Relaxed point defects in PClZn2 (I-42d)

Each is one defect in a periodic cell, named by the atoms that it adds and removes. Nearby atoms may have rearranged, and its site needn't be the most stable one. Unless it was free, the lattice is the bulk crystal's, which may come from another functional.

One Cl vacancy (Cl11P12Zn24, charge +1), relaxed in r2SCAN:
47
Lattice="2.7657 -8.297 -5.7217 2.7657 8.297 -5.7217 8.297 -2.7657 5.7217" pbc="T T T"
P 5.52 -2.802 -8.632
Zn 3.902 1.803 -7.463
Zn 7.154 -1.853 -7.438
Zn 4.221 -3.899 -7.125
P 2.803 -2.751 -5.772
Cl 5.546 -5.522 -5.707
P 8.284 -2.745 -5.718
P 2.798 2.703 -5.731
P 8.274 2.771 -5.727
Cl 5.506 5.519 -5.724
Zn 9.366 -1.289 -4.37
Zn 3.869 4.141 -4.357
Zn 3.837 -6.898 -4.324
Zn 7.211 -4.166 -4.312
Zn 12.758 -4.155 -4.326
Zn 3.706 -1.63 -4.046
Zn 7.358 1.635 -4.022
Cl 5.527 -8.309 -2.9
P 2.773 -5.5 -2.902
Cl 11.026 -2.74 -2.932
Cl 11.051 2.764 -2.86
P 8.295 5.517 -2.858
P 8.291 -5.518 -2.85
Cl 5.501 -2.78 -2.823
P 2.773 0.012 -2.837
P 8.31 -0.004 -2.831
Cl 5.541 2.773 -2.817
Zn 1.345 -1.089 -1.454
Zn 6.917 -6.607 -1.411
Zn 4.056 -4.44 -1.362
Zn 9.67 -4.42 -1.429
Zn 6.909 -1.076 -1.413
Zn 4.164 1.067 -1.399
Zn 9.663 1.086 -1.356
Zn 6.97 4.45 -1.355
Cl 8.277 -8.271 -0.004
Cl 8.308 -2.775 0.015
P 5.544 -0.005 0.027
Cl 8.301 2.76 0.018
Zn 9.969 -6.909 1.355
Zn 6.632 -4.127 1.407
Zn 9.973 -1.451 1.388
Zn 4.454 -1.398 1.433
Zn 6.619 1.36 1.482
Cl 8.317 -0.004 2.856
Zn 6.954 -1.675 4.228
P 8.288 -2.753 5.705

One P vacancy (Cl12P11Zn24, charge +3), relaxed in r2SCAN:
47
Lattice="2.7657 -8.297 -5.7217 2.7657 8.297 -5.7217 8.297 -2.7657 5.7217" pbc="T T T"
P 5.595 -2.688 -8.641
P 5.498 2.67 -8.635
Zn 4.255 -3.739 -7.115
Zn 6.797 -1.577 -7.072
Zn 4.244 1.614 -7.062
P 8.231 -2.738 -5.772
Cl 5.481 5.476 -5.757
Cl 5.548 -5.562 -5.673
P 2.841 -2.695 -5.697
Cl 5.535 0.023 -5.674
P 2.783 2.676 -5.701
Zn 9.281 -1.393 -4.32
Zn 7.234 -4.023 -4.202
Zn 3.846 -1.281 -4.228
Zn 7.223 1.452 -4.245
Zn 3.798 4.043 -4.234
Zn 4.487 -6.586 -3.882
Zn 12.116 -4.532 -3.896
Cl 5.611 -8.328 -2.902
P 8.295 -5.507 -2.861
Cl 11.006 -2.756 -2.94
Cl 5.493 -2.745 -2.854
P 8.298 0.019 -2.874
P 2.682 0.067 -2.774
Cl 11.097 2.656 -2.826
Cl 5.484 2.767 -2.824
P 8.359 5.431 -2.817
Zn 9.325 -9.384 -1.903
Zn 1.735 -1.707 -1.831
Zn 4.133 -4.475 -1.494
Zn 6.896 -1.079 -1.488
Zn 9.772 0.957 -1.47
Zn 6.813 4.461 -1.472
Zn 6.961 -6.545 -1.368
Zn 9.636 -4.496 -1.356
Zn 4.161 1.046 -1.376
Cl 8.391 -8.28 -0.065
P 5.499 -5.506 -0.012
Cl 8.3 -2.785 0.01
P 5.549 -0.06 0.008
Cl 8.254 2.801 0.033
Zn 10.105 -6.991 1.304
Zn 6.64 -4.06 1.289
Zn 9.919 -1.506 1.345
Zn 4.525 -1.498 1.408
Zn 6.543 1.444 1.355
Cl 8.309 0.078 2.916

One P vacancy (Cl12P11Zn24, charge -3), relaxed in r2SCAN:
47
Lattice="2.7657 -8.297 -5.7217 2.7657 8.297 -5.7217 8.297 -2.7657 5.7217" pbc="T T T"
Zn 5.697 -1.127 -10.417
P 5.592 -2.668 -8.669
Cl 8.461 -0.122 -8.368
Zn 4.17 -3.71 -7.253
Zn 7.041 -1.785 -7.19
Zn 4.133 1.74 -7.244
Cl 5.582 -5.438 -5.819
P 8.252 2.737 -5.757
P 8.347 -2.813 -5.653
Cl 5.517 0.022 -5.698
P 2.814 2.811 -5.748
Cl 10.9 0.047 -5.578
Cl 5.768 5.364 -5.46
Zn 2.937 -7.028 -4.781
Zn 7.215 -4.288 -4.358
Zn 7.13 1.371 -4.308
Zn 3.941 4.168 -4.282
Zn 3.69 -1.369 -4.212
Zn 9.363 -1.385 -4.205
Cl 10.907 2.583 -3.095
P 2.775 -5.544 -2.972
Cl 5.47 -2.748 -2.863
Cl 5.512 2.707 -2.866
P 8.285 -5.565 -2.823
P 8.195 -0.006 -2.83
Cl 10.938 -2.671 -2.736
P 2.565 -0.048 -2.743
Zn 4.087 -4.486 -1.467
Zn 6.918 -6.71 -1.383
Zn 9.648 -4.348 -1.445
Zn 6.823 -1.096 -1.39
Zn 9.618 1.07 -1.414
Zn 0.852 -0.962 -1.316
Zn 3.991 1.007 -1.332
Zn 7.093 4.492 -1.314
Cl 8.236 2.69 -0.068
P 11.038 -5.506 -0.043
Cl 8.257 -2.75 -0.035
P 5.448 -0.038 0.073
Zn 9.916 -6.918 1.381
Zn 6.629 1.413 1.388
Zn 6.471 -4.232 1.505
Zn 10.092 -1.315 1.467
Zn 4.55 -1.442 1.643
Cl 8.401 0.218 2.583
P 5.78 -2.736 3.047
Zn 7.541 -1.831 4.404

One P vacancy (Cl12P11Zn24, charge -1), relaxed in r2SCAN:
47
Lattice="2.7657 -8.297 -5.7217 2.7657 8.297 -5.7217 8.297 -2.7657 5.7217" pbc="T T T"
Zn 5.424 -1.024 -10.558
P 5.596 -2.408 -8.774
Cl 8.557 -0.106 -8.359
Zn 3.925 -3.322 -7.516
Zn 4.121 1.664 -7.258
Zn 7.011 -1.728 -7.152
P 8.09 2.676 -5.838
Cl 5.58 -5.406 -5.715
P 8.293 -2.811 -5.665
Cl 5.367 -0.026 -5.653
Cl 10.966 -0.007 -5.657
Zn 3.772 4.389 -4.513
Zn 4.149 -7.216 -4.396
Zn 7.028 1.293 -4.365
Zn 7.131 -4.192 -4.284
Zn 9.369 -1.397 -4.245
Zn 3.624 -1.393 -4.091
P 2.787 -5.794 -3.116
Cl 10.906 2.595 -3.048
P 8.151 -0.029 -2.895
P 8.27 -5.472 -2.788
Cl 5.35 -2.776 -2.847
Cl 10.916 -2.671 -2.751
Cl 5.428 2.77 -2.81
P 2.595 0.109 -2.681
P 8.411 5.364 -2.698
Zn 4.055 -4.551 -1.67
Zn 9.612 1.06 -1.537
Zn 9.548 -4.248 -1.352
Zn 6.838 4.322 -1.4
Zn 10.164 4.795 -1.368
Zn 6.974 -6.631 -1.316
Zn 6.934 -1.063 -1.299
Zn 4.122 1.178 -1.333
Zn 1.65 -0.408 -0.652
Cl 2.729 -2.738 -0.084
P 11.073 0.055 -0.086
Cl 8.153 2.666 -0.121
P 10.984 -5.439 -0.008
Cl 8.217 -2.695 0.036
P 5.516 0.03 0.087
Zn 10.002 -7.138 1.173
Zn 6.333 -4.377 1.437
Zn 10.057 -1.152 1.55
Zn 6.638 1.491 1.453
Zn 4.803 -1.264 1.769
Cl 8.428 0.311 2.75

One P vacancy (Cl12P11Zn24, charge +2, atomic moments summing to 0.5 μB), relaxed in r2SCAN:
47
Lattice="2.7657 -8.297 -5.7217 2.7657 8.297 -5.7217 8.297 -2.7657 5.7217" pbc="T T T"
Cl 8.245 -0.331 -8.765
P 5.511 -2.749 -8.631
P 5.498 2.61 -8.641
Zn 6.837 -1.607 -7.188
Zn 4.23 1.59 -7.073
Zn 4.266 -3.808 -7.049
Cl 5.587 -5.506 -5.788
P 8.248 -2.708 -5.809
Cl 5.561 0.011 -5.681
P 2.768 2.652 -5.708
Cl 5.383 5.493 -5.731
P 2.865 -2.722 -5.64
Zn 9.34 -1.322 -4.416
Zn 7.255 1.442 -4.268
Zn 7.304 -4.014 -4.238
Zn 3.934 -1.321 -4.202
Zn 3.754 4.004 -4.209
Zn 12.011 -4.595 -3.841
Zn 4.838 -6.292 -3.546
P 8.439 -5.469 -2.907
Cl 5.548 -2.731 -2.888
Cl 11.013 -2.733 -2.93
P 8.314 0.005 -2.896
P 2.724 0.041 -2.793
Cl 11.073 2.665 -2.801
Cl 5.495 2.772 -2.847
P 8.397 5.452 -2.784
Zn 9.302 -9.371 -1.79
Zn 6.65 -6.165 -1.751
Zn 1.729 -1.704 -1.845
Zn 6.847 -1.071 -1.564
Zn 9.76 0.951 -1.469
Zn 6.819 4.458 -1.494
Zn 3.915 -4.524 -1.34
Zn 9.718 -4.507 -1.332
Zn 4.096 1.063 -1.307
Cl 8.415 -8.307 0.034
P 5.486 -5.424 0.024
Cl 8.315 -2.814 0
P 5.532 -0.099 -0.003
Cl 8.244 2.779 -0.004
Zn 10.112 -7.031 1.333
Zn 6.674 -4.014 1.319
Zn 9.933 -1.548 1.336
Zn 6.574 1.377 1.336
Zn 4.5 -1.455 1.496
Cl 8.291 0.033 2.926

One P vacancy (Cl12P11Zn24, charge -2, atomic moments summing to 0.5 μB), relaxed in r2SCAN:
47
Lattice="2.7657 -8.297 -5.7217 2.7657 8.297 -5.7217 8.297 -2.7657 5.7217" pbc="T T T"
P 5.605 -2.598 -8.695
Cl 8.483 -0.139 -8.418
Zn 4.134 -3.62 -7.292
Zn 7.081 -1.765 -7.218
Zn 4.102 1.703 -7.221
Cl 5.544 -5.411 -5.859
P 8.344 -2.807 -5.664
P 8.246 2.706 -5.742
P 2.832 2.832 -5.718
Cl 5.443 0.013 -5.611
Cl 10.91 0.028 -5.577
Cl 5.804 5.361 -5.442
Zn 2.976 -6.956 -4.884
Zn 2.863 7.038 -4.857
Zn 7.2 -4.293 -4.389
Zn 7.086 1.37 -4.286
Zn 3.988 4.177 -4.251
Zn 3.672 -1.378 -4.192
Zn 9.337 -1.389 -4.188
Cl 10.952 2.589 -3.057
P 2.765 -5.638 -2.982
P 8.257 -5.548 -2.825
Cl 5.421 -2.747 -2.846
P 8.187 0.006 -2.822
Cl 5.491 2.723 -2.827
Cl 10.928 -2.678 -2.73
P 2.542 -0.009 -2.741
Zn 4.145 -4.55 -1.531
Zn 6.914 -6.721 -1.387
Zn 9.618 -4.343 -1.436
Zn 6.817 -1.085 -1.387
Zn 0.955 -1.02 -1.351
Zn 9.612 1.044 -1.389
Zn 3.976 1.034 -1.305
Zn 7.146 4.504 -1.259
P 11.008 -5.503 -0.027
Cl 8.242 -2.738 -0.014
Cl 8.278 2.71 -0.033
P 5.457 -0.012 0.077
Zn 9.921 -6.96 1.383
Zn 10.041 -1.297 1.447
Zn 6.627 1.443 1.397
Zn 6.531 -4.252 1.475
Zn 4.617 -1.435 1.649
Cl 8.394 0.229 2.646
P 5.839 -2.771 3.049
Zn 7.487 -1.796 4.409

One Zn vacancy (Cl12P12Zn23, charge -2), relaxed in r2SCAN:
47
Lattice="2.7657 -8.297 -5.7217 2.7657 8.297 -5.7217 8.297 -2.7657 5.7217" pbc="T T T"
P 5.551 -2.683 -8.569
Cl 8.385 -0.114 -8.436
Zn 4.099 2.088 -7.276
Zn 4.165 -3.822 -7.176
Zn 7.004 -1.694 -7.136
Cl 5.631 -5.393 -5.9
P 8.341 -2.799 -5.68
P 8.278 2.729 -5.746
P 2.944 -7.885 -5.587
Cl 5.565 -0.072 -5.596
Cl 10.971 0.013 -5.642
Cl 5.509 5.554 -5.626
Zn 7.211 -4.235 -4.341
Zn 3.896 -1.404 -4.297
Zn 7.216 1.291 -4.343
Zn 3.868 4.278 -4.33
Zn 13.08 -3.857 -4.236
Zn 9.411 -1.414 -4.233
P 2.896 -5.844 -3.062
Cl 5.529 -2.767 -2.906
P 2.76 -0.01 -2.887
Cl 5.492 2.748 -2.878
Cl 10.968 2.783 -2.861
P 8.245 5.474 -2.905
P 8.262 -5.586 -2.845
Cl 10.968 -2.777 -2.823
P 8.282 -0.019 -2.829
Zn 4.034 -4.706 -1.513
Zn 9.676 -4.457 -1.471
Zn 6.902 -6.735 -1.411
Zn 6.835 -1.092 -1.449
Zn 1.245 -0.83 -1.401
Zn 4.063 1.136 -1.397
Zn 9.604 1.177 -1.419
Zn 6.888 4.379 -1.436
Cl 8.233 2.749 -0.063
P 11.053 -5.535 -0.011
Cl 8.277 -2.773 0.013
P 5.467 -0.009 0.006
P 11.02 0.103 0.015
Zn 10.163 -7.076 1.394
Zn 6.611 -4.24 1.449
Zn 9.988 -1.348 1.428
Zn 6.618 1.343 1.439
Zn 4.356 -1.357 1.475
Cl 8.356 0.081 2.717
Zn 6.868 -2.063 4.384

One Zn vacancy (Cl12P12Zn23, charge -1, atomic moments summing to 0.5 μB), relaxed in r2SCAN:
47
Lattice="2.7657 -8.297 -5.7217 2.7657 8.297 -5.7217 8.297 -2.7657 5.7217" pbc="T T T"
P 5.464 2.377 -8.97
P 5.495 -2.707 -8.563
Cl 8.382 -0.116 -8.457
Zn 7.036 -1.751 -7.207
Zn 4.201 1.69 -7.209
Zn 4.162 -3.818 -7.096
Cl 5.636 -5.425 -5.895
P 8.192 2.73 -5.832
P 2.82 2.816 -5.793
P 8.351 -2.844 -5.728
Cl 5.455 -0.029 -5.672
Cl 10.926 -0.019 -5.746
Cl 5.429 5.78 -5.548
P 2.806 -7.72 -5.295
Zn 7.207 -4.273 -4.388
Zn 7.134 1.285 -4.416
Zn 3.791 4.348 -4.416
Zn 9.328 -1.419 -4.282
Zn 12.905 -3.815 -4.071
Zn 3.7 -1.499 -4.12
Cl 10.965 2.613 -3.057
P 8.265 -5.588 -2.865
Cl 5.436 -2.893 -2.947
P 8.223 -0.018 -2.886
Cl 5.54 2.8 -2.884
Cl 10.929 -2.787 -2.795
P 2.737 0.053 -2.754
Zn 4.276 -4.929 -1.957
Zn 9.676 1.088 -1.521
Zn 4.257 1.201 -1.464
Zn 6.883 -6.729 -1.448
Zn 9.599 -4.48 -1.407
Zn 7.001 4.379 -1.427
Zn 9.692 -10.131 -1.296
Zn 6.938 -1.076 -1.348
Zn 1.564 -0.504 -0.879
P 10.998 -5.556 0.027
Cl 8.268 -2.779 -0.041
P 5.523 0.011 0.038
Cl 8.333 2.749 -0.049
Zn 6.593 -4.223 1.331
Zn 9.881 -7.03 1.363
Zn 6.694 1.389 1.429
Zn 4.461 -1.344 1.546
Zn 10.098 -1.242 1.51
Cl 8.369 0.056 2.79
P 5.634 -2.823 2.855

One interstitial Cl atom (Cl13P12Zn24, charge +1), relaxed in r2SCAN:
49
Lattice="2.7657 -8.297 -5.7217 2.7657 8.297 -5.7217 8.297 -2.7657 5.7217" pbc="T T T"
P 5.55 -2.835 -8.712
P 5.438 2.68 -8.596
Zn 3.96 -3.708 -7.373
Zn 6.99 -1.787 -7.316
Zn 4.039 1.524 -7.224
Cl 5.712 -0.127 -6.12
P 8.346 -2.803 -5.817
Cl 5.496 5.395 -5.792
P 2.766 2.572 -5.67
Cl 5.375 -5.309 -5.452
Zn 4.399 -1.693 -4.807
Zn 12.842 -4.228 -4.482
Zn 9.316 -1.373 -4.373
Zn 7.269 -4.122 -4.323
Zn 3.896 3.989 -4.315
Zn 3.822 -7.043 -4.178
Zn 7.432 1.653 -4.166
Cl 4.207 0.176 -3.489
Cl 5.557 -2.786 -2.973
Cl 5.714 2.957 -2.988
Cl 5.603 -8.296 -2.893
P 8.347 -5.472 -2.884
Cl 11.03 -2.784 -2.944
P 8.289 0.009 -2.898
Cl 11.081 2.605 -2.821
P 2.292 0.246 -2.445
Zn 6.559 -0.828 -1.729
Zn 6.983 -6.621 -1.502
Zn 9.677 -4.291 -1.481
Zn 6.971 4.447 -1.527
Zn 9.715 -9.934 -1.387
Zn 4.034 -4.6 -1.404
Zn 1.308 -1.554 -1.402
Zn 9.688 0.917 -1.362
Zn 3.51 1.126 -0.731
P 5.633 -5.481 -0.094
P 10.981 -5.496 -0.051
P 0.14 -0.006 -0.104
Cl 8.351 2.723 -0.066
Cl 8.329 -8.309 -0.047
Cl 8.307 -2.684 -0.003
P 5.404 0.125 -0.036
Zn 6.666 -3.958 1.21
Zn 6.611 1.539 1.295
Zn 10.002 -6.968 1.379
Zn 9.706 -1.31 1.497
Zn 4.661 -1.264 1.567
Cl 8.153 0.117 2.78
P 5.679 -2.775 2.859

One interstitial Cl atom (Cl13P12Zn24, charge -1), relaxed in r2SCAN:
49
Lattice="2.7657 -8.297 -5.7217 2.7657 8.297 -5.7217 8.297 -2.7657 5.7217" pbc="T T T"
P 5.609 -2.749 -8.678
Cl 8.287 0.021 -8.516
P 5.343 2.916 -8.53
Zn 4.28 -3.908 -7.29
Zn 6.913 -1.674 -7.162
Zn 4.221 1.507 -7.127
P 2.92 -2.892 -5.832
Cl 10.973 -0.069 -5.792
P 8.046 2.784 -5.759
P 8.251 -2.77 -5.696
Cl 5.546 -0.113 -5.735
Cl 5.59 -5.523 -5.645
P 2.852 2.411 -5.572
P 2.839 -8.049 -5.528
Cl 5.651 5.575 -5.509
Zn 3.704 4.253 -4.585
Zn 12.76 -4.099 -4.331
Zn 9.348 -1.408 -4.266
Zn 9.244 -6.808 -4.236
Zn 3.883 -6.589 -4.19
Zn 7.21 -4.106 -4.191
Zn 3.799 -1.55 -4.238
Zn 7.192 1.501 -4.123
Cl 5.505 -2.771 -2.791
Cl 11.017 -2.76 -2.837
P 8.321 0.022 -2.832
P 8.33 5.456 -2.759
P 8.199 -5.515 -2.708
P 2.755 -0.181 -2.748
Cl 5.561 2.668 -2.662
Zn 9.721 -4.507 -1.368
Zn 3.961 -4.31 -1.408
Zn 9.887 0.711 -1.388
Zn 4.204 0.978 -1.438
Zn 6.788 -6.609 -1.311
Zn 7.008 -1.018 -1.296
Zn 6.93 4.39 -1.305
Zn 1.443 -1.006 -1.119
Cl 10.881 2.78 -1.037
Cl 8.281 -2.67 -0.058
P 5.529 -0.024 0.105
Cl 8.054 2.896 0.344
Zn 9.914 -7.024 1.179
Zn 6.459 -4.168 1.351
Zn 9.918 -1.562 1.594
Zn 4.497 -1.359 1.624
Cl 8.377 -5.37 1.716
Cl 8.344 -0.051 2.862
Zn 7.017 -1.747 4.299

One interstitial P atom (Cl12P13Zn24, charge +1), loosely relaxed in r2SCAN:
49
Lattice="2.7657 -8.297 -5.7217 2.7657 8.297 -5.7217 8.297 -2.7657 5.7217" pbc="T T T"
Cl 8.241 0.089 -8.524
P 5.325 2.904 -8.532
P 5.808 -2.809 -8.407
Zn 3.927 1.809 -7.125
Zn 4.31 -3.765 -7.044
Zn 7.054 -1.545 -7.007
P 2.817 -2.732 -5.751
Cl 5.465 0.049 -5.803
P 2.809 -8.189 -5.66
Cl 11.025 -0.031 -5.744
Cl 5.541 -5.513 -5.64
P 8.365 -2.8 -5.649
P 2.753 2.767 -5.359
Zn 7.185 1.247 -4.557
Zn 2.391 6.522 -4.548
Zn 7.182 -4.184 -4.306
Zn 9.545 -1.532 -4.217
Zn 3.876 -1.444 -4.221
Zn 3.715 -6.886 -4.06
Zn 3.986 3.713 -3.682
P 8.255 -0.067 -3.051
Cl 5.5 -2.743 -2.901
P 2.83 0.078 -2.903
P 8.286 -5.478 -2.803
P 8.308 5.492 -2.846
Cl 11.047 -2.663 -2.683
Cl 5.732 2.579 -2.664
Zn 9.723 1.46 -2.427
Zn 6.796 -6.494 -1.463
Zn 9.799 -4.422 -1.508
Zn 4.032 -4.281 -1.506
Zn 6.78 4.515 -1.545
Zn 9.595 -10.009 -1.34
Zn 7.024 -0.894 -1.335
Zn 1.61 -0.816 -1.259
Zn 4.085 1.084 -1.304
P 10.338 1.917 -0.307
P 5.369 -5.434 -0.083
Cl 2.73 -2.67 -0.026
Cl 8.251 -2.615 0.014
P 5.475 -0.047 0.064
Cl 8.264 2.358 0.31
Zn 9.949 -6.978 1.203
Zn 6.54 -4.057 1.269
Zn 4.401 -1.53 1.386
Zn 9.684 -1.41 1.604
Zn 6.451 1.21 1.659
Cl 8.364 -5.324 2.226
Cl 8.226 -0.054 2.977

One interstitial P atom (Cl12P13Zn24, charge +3), loosely relaxed in r2SCAN:
49
Lattice="2.7657 -8.297 -5.7217 2.7657 8.297 -5.7217 8.297 -2.7657 5.7217" pbc="T T T"
P 5.397 2.629 -8.674
P 5.521 -2.665 -8.589
Zn 7.009 -1.683 -7.211
Zn 4.06 1.606 -7.122
Zn 4.2 -3.474 -6.938
Cl 5.482 5.117 -5.939
P 8.269 2.645 -5.762
P 8.291 -2.698 -5.682
Cl 5.506 -5.366 -5.64
P 2.666 -2.59 -5.51
Cl 5.411 0.025 -5.455
Zn 4.078 -6.798 -4.278
Zn 7.211 -4.08 -4.259
Zn 7.208 1.317 -4.28
Zn 12.696 -4.017 -4.216
Zn 9.301 -1.365 -4.179
Zn 4.014 -1.366 -4.135
Zn 3.668 3.983 -4.126
Cl 5.494 -8.198 -2.854
Cl 11.05 -2.76 -2.88
Cl 10.965 2.582 -2.893
P 8.172 5.536 -2.902
P 8.324 -5.447 -2.841
Cl 5.44 -2.71 -2.78
P 8.269 0.036 -2.762
Cl 5.429 2.782 -2.811
P 2.409 0.111 -2.596
Zn 1.855 -2.187 -2.105
Zn 4.118 -4.713 -1.526
Zn 4.273 1.174 -1.508
Zn 7.032 -6.582 -1.389
Zn 9.668 -4.376 -1.388
Zn 6.867 -1.074 -1.392
Zn 9.618 1.021 -1.25
Zn 6.915 4.485 -1.342
P 1.758 -0.214 -0.506
P 10.866 -10.801 -0.084
Cl 8.31 -8.303 -0.091
Cl 8.16 -2.761 0.042
P 5.506 0.068 0.01
Cl 8.376 2.898 0.042
P 10.991 -0.165 0.116
Zn 6.358 -4.021 1.228
Zn 9.89 -7.065 1.279
Zn 9.616 -1.406 1.445
Zn 6.606 1.52 1.381
Zn 4.422 -1.167 1.555
Cl 8.204 0.083 2.823
Zn 6.814 -1.459 4.007

One interstitial P atom (Cl12P13Zn24, charge -1), relaxed in r2SCAN:
49
Lattice="2.7657 -8.297 -5.7217 2.7657 8.297 -5.7217 8.297 -2.7657 5.7217" pbc="T T T"
Cl 8.327 -0.064 -8.594
P 5.568 -2.715 -8.525
Zn 4.293 -4.04 -7.218
Zn 4.088 1.981 -7.181
Zn 6.841 -1.677 -6.992
P 2.961 -2.827 -5.846
P 8.136 2.716 -5.754
Cl 5.514 -5.7 -5.75
Cl 5.567 0.055 -5.701
P 8.32 -2.659 -5.593
P 13.459 -2.786 -5.439
Zn 3.619 4.887 -4.812
Zn 3.984 -1.388 -4.427
Zn 3.959 -7.156 -4.219
Zn 9.155 -6.784 -4.241
Zn 9.278 -1.156 -4.189
Zn 7.252 -3.967 -4.08
Zn 7.07 1.531 -4.133
Zn 12.478 -3.911 -3.699
P 2.796 -5.594 -2.995
P 2.98 0.083 -3.013
Cl 5.517 -2.741 -2.886
P 8.364 5.391 -2.766
P 8.158 -5.505 -2.699
P 8.416 0.343 -2.735
Cl 10.823 -2.65 -2.58
Cl 5.554 2.791 -2.58
Zn 1.532 -1.3 -2.099
Zn 4.157 -4.455 -1.569
Zn 9.688 -9.957 -1.423
Zn 4.235 1.071 -1.386
Zn 6.804 -6.702 -1.343
Zn 9.669 -4.53 -1.33
Zn 9.747 1.66 -1.329
Zn 6.913 4.439 -1.278
Zn 7.238 -0.792 -1.188
P 11.046 3.607 -0.691
Cl 8.259 -8.325 -0.12
Cl 3.149 -2.852 0.032
Cl 8.342 -2.676 0.021
P 11.025 0.2 -0.002
P 5.554 -0.041 0.097
Cl 7.998 2.871 0.404
Zn 10.12 -7.043 1.168
Zn 6.531 -4.243 1.373
Zn 4.602 -1.574 1.446
Zn 10.09 -1.306 1.362
Cl 8.421 -5.599 1.952
Cl 8.343 -0.123 2.982

One interstitial P atom (Cl12P13Zn24, charge +2, atomic moments summing to 0.5 μB), loosely relaxed in r2SCAN:
49
Lattice="2.7657 -8.297 -5.7217 2.7657 8.297 -5.7217 8.297 -2.7657 5.7217" pbc="T T T"
P 5.541 -2.657 -8.609
P 5.334 2.931 -8.513
Zn 7.012 -1.602 -7.255
Zn 4.168 -3.504 -7.051
Zn 4.108 1.568 -7.098
Zn 4.138 4.815 -7.092
P 2.905 -8.087 -5.784
P 8.313 2.697 -5.767
P 8.286 -2.661 -5.727
P 2.819 2.922 -5.744
Cl 5.479 -5.347 -5.617
Cl 5.361 0.092 -5.572
Cl 5.804 5.142 -5.225
Zn 12.851 -4.084 -4.421
Zn 7.186 -4.007 -4.281
Zn 7.21 1.322 -4.337
Zn 3.922 -6.659 -4.232
Zn 9.347 -1.393 -4.192
Zn 3.696 -1.244 -4.119
Zn 3.928 4.059 -4.042
Cl 10.743 2.467 -3.202
Cl 5.453 -8.144 -2.874
P 8.294 -5.374 -2.864
Cl 11.136 -2.692 -2.914
Cl 5.354 -2.681 -2.801
P 8.173 -0.045 -2.809
P 2.558 0.257 -2.749
Cl 5.455 2.737 -2.706
Zn 4.278 -4.512 -1.532
Zn 7.038 -6.575 -1.416
Zn 9.682 -4.334 -1.426
Zn 6.762 -1.062 -1.375
Zn 9.472 1.074 -1.361
Zn 6.961 4.524 -1.35
P 1.466 -0.939 -1.321
Zn 4.057 1.261 -1.3
Cl 8.357 -8.325 -0.104
P 5.41 0.062 0.047
Cl 8.351 2.868 0.007
P 10.985 -5.375 0.1
Cl 8.251 -2.59 0.075
Zn 9.808 -6.937 1.248
Zn 6.489 -4.075 1.338
Zn 9.747 -1.132 1.42
Zn 6.514 1.491 1.411
Zn 4.451 -1.292 1.576
Cl 8.221 0.181 2.818
P 5.577 -2.734 2.91
Zn 7.017 -1.532 4.146

One interstitial Zn atom (Cl12P12Zn25, charge +2), relaxed in r2SCAN:
49
Lattice="2.7657 -8.297 -5.7217 2.7657 8.297 -5.7217 8.297 -2.7657 5.7217" pbc="T T T"
P 5.554 0.011 -11.386
P 5.626 -2.868 -8.583
Cl 8.232 0.003 -8.552
P 5.499 2.805 -8.543
Zn 4.2 1.564 -7.166
Zn 6.91 -1.511 -7.122
Zn 4.351 -3.833 -6.921
P 8.212 -2.798 -5.77
Cl 5.5 0.002 -5.777
Cl 5.534 -5.547 -5.671
P 2.778 -2.775 -5.725
Cl 11.024 -0.014 -5.691
P 2.829 2.82 -5.722
Zn 9.306 -1.365 -4.416
Zn 3.834 -6.84 -4.267
Zn 7.3 1.38 -4.284
Zn 4.187 4.147 -4.333
Zn 7.165 -4.101 -4.239
Zn 3.822 -1.475 -4.196
Zn 12.844 -3.992 -4.078
P 8.256 -5.509 -2.855
Cl 5.499 -2.758 -2.857
P 8.316 -0.055 -2.868
P 2.728 0.013 -2.895
Cl 5.548 2.737 -2.901
Cl 11.119 -2.797 -2.792
Zn 9.881 1.033 -1.677
Zn 6.726 4.529 -1.62
Zn 9.715 -4.499 -1.473
Zn 1.315 -1.038 -1.474
Zn 6.886 -6.594 -1.431
Zn 4.159 -4.428 -1.424
Zn 6.915 -1.078 -1.413
Zn 4.076 1.064 -1.435
Zn 9.455 -10.109 -1.172
P 5.538 -5.502 0.01
Cl 2.789 -2.737 0.025
Cl 8.308 -2.749 -0.036
P 5.479 -0.005 -0.044
Cl 8.313 2.705 0.114
Zn 9.998 -1.576 1.209
Zn 9.986 -6.941 1.397
Zn 4.443 -1.349 1.444
Zn 6.472 1.398 1.399
Zn 9.746 1.382 1.432
Zn 6.613 -4.133 1.45
Cl 8.274 0.066 2.687
Cl 8.286 -5.499 2.852
P 5.53 -2.739 2.866

One interstitial Zn atom (Cl12P12Zn25, charge +1, atomic moments summing to 0.6 μB), relaxed in r2SCAN:
49
Lattice="2.7657 -8.297 -5.7217 2.7657 8.297 -5.7217 8.297 -2.7657 5.7217" pbc="T T T"
P 5.546 -0.042 -11.336
P 5.47 -2.948 -8.565
Cl 8.216 -0.008 -8.541
P 5.46 2.792 -8.522
Zn 6.786 -1.602 -7.148
Zn 4.075 1.635 -7.143
Zn 4.197 -4.033 -6.94
P 8.203 -2.794 -5.827
Cl 5.468 0.023 -5.786
P 2.796 -2.773 -5.686
Cl 11.037 -0.01 -5.696
Cl 5.545 5.547 -5.689
Cl 5.566 -5.575 -5.598
Zn 9.287 -1.324 -4.492
Zn 7.27 -4.169 -4.286
Zn 7.272 1.398 -4.321
Zn 4.041 4.172 -4.339
Zn 3.816 -6.891 -4.212
Zn 3.881 -1.492 -4.177
Zn 12.786 -4.057 -4.087
Cl 5.514 2.768 -2.975
P 8.369 -5.565 -2.887
P 8.309 -0.041 -2.919
Cl 5.562 -2.791 -2.841
Cl 11.086 -2.789 -2.807
P 2.799 -0.023 -2.838
Zn 9.696 1.19 -1.621
Zn 6.813 4.525 -1.611
Zn 6.957 -6.617 -1.456
Zn 6.92 -1.073 -1.461
Zn 4.143 -4.451 -1.421
Zn 9.734 -4.49 -1.443
Zn 1.384 -1.06 -1.383
Zn 4.163 1.113 -1.437
Zn 9.628 -10.089 -1.308
Cl 8.359 2.995 -0.466
P 5.575 -5.516 -0.034
Cl 8.333 -2.755 -0.01
P 5.603 0.091 -0.035
P 10.972 0.106 0.018
Zn 10.027 -1.563 1.318
Zn 9.958 -6.901 1.444
Zn 6.584 -4.094 1.411
Zn 4.51 -1.214 1.44
Zn 6.784 1.437 1.374
Zn 9.364 1.369 1.447
Cl 8.295 -5.488 2.838
P 5.526 -2.669 2.814
Cl 8.451 -0.271 3.316
